Relaxed surfaces of LaSb (Fm-3m)

Miller indices refer to the conventional cell with roughly a = 6.5 Å. A slab's termination, or an adsorbate's site, needn't be the most stable one. Unless it was free, the lattice is the bulk crystal's, which may come from another functional.

A (100) slab with Cl added as an adsorbate (ClLa6Sb6), relaxed in RPBE with the first 8 atoms held:
13
Lattice="4.6749 4.6749 0 -4.6749 4.6749 0 0 0 22.2514" pbc="T T F"
Sb -2.337 2.337 6.539
Sb 2.337 2.337 6.539
La 0 0 6.675
La 0 4.675 6.675
Sb 0 0 9.876
La -2.337 2.337 9.876
La 2.337 2.337 9.876
Sb 0 4.675 9.876
La 0 0 13.143
Sb -2.337 2.337 13.121
Sb -2.336 7.011 13.121
La 0.002 4.673 13.493
Cl 0.016 4.659 16.083

A (100) slab with Cl added as an adsorbate (ClLa6Sb6), relaxed in RPBE with the first 8 atoms held:
13
Lattice="4.6749 4.6749 0 -4.6749 4.6749 0 0 0 22.2514" pbc="T T F"
Sb -2.337 2.337 6.539
Sb 2.337 2.337 6.539
La 0 0 6.675
La 0 4.675 6.675
Sb 0 0 9.876
La -2.337 2.337 9.876
La 2.337 2.337 9.876
Sb 0 4.675 9.876
Sb -2.021 2.337 13.063
Sb 2.021 2.337 13.063
La 0 4.899 13.234
La 0 9.126 13.234
Cl 0 7.012 15.3

A (100) slab with F added as an adsorbate (FLa6Sb6), relaxed in RPBE with the first 8 atoms held:
13
Lattice="4.6749 4.6749 0 -4.6749 4.6749 0 0 0 22.2514" pbc="T T F"
Sb -2.337 2.337 6.539
Sb 2.337 2.337 6.539
La 0 0 6.675
La 0 4.675 6.675
Sb 0 0 9.876
La -2.337 2.337 9.876
La 2.337 2.337 9.876
Sb 0 4.675 9.876
La 0 0.001 13.124
Sb -2.338 2.338 13.135
Sb 2.337 2.338 13.135
La 0 4.676 13.579
F 0.007 4.685 15.665

A (100) slab with F added as an adsorbate (FLa6Sb6), relaxed in RPBE with the first 8 atoms held:
13
Lattice="4.6749 4.6749 0 -4.6749 4.6749 0 0 0 22.2514" pbc="T T F"
Sb -2.337 2.337 6.539
Sb 2.337 2.337 6.539
La 0 0 6.675
La 0 4.675 6.675
Sb 0 0 9.876
La -2.337 2.337 9.876
La 2.337 2.337 9.876
Sb 0 4.675 9.876
Sb -1.873 7.012 13.088
Sb 1.872 7.012 13.088
La 0 0.338 13.191
La 0 4.337 13.191
F 0 2.337 14.537
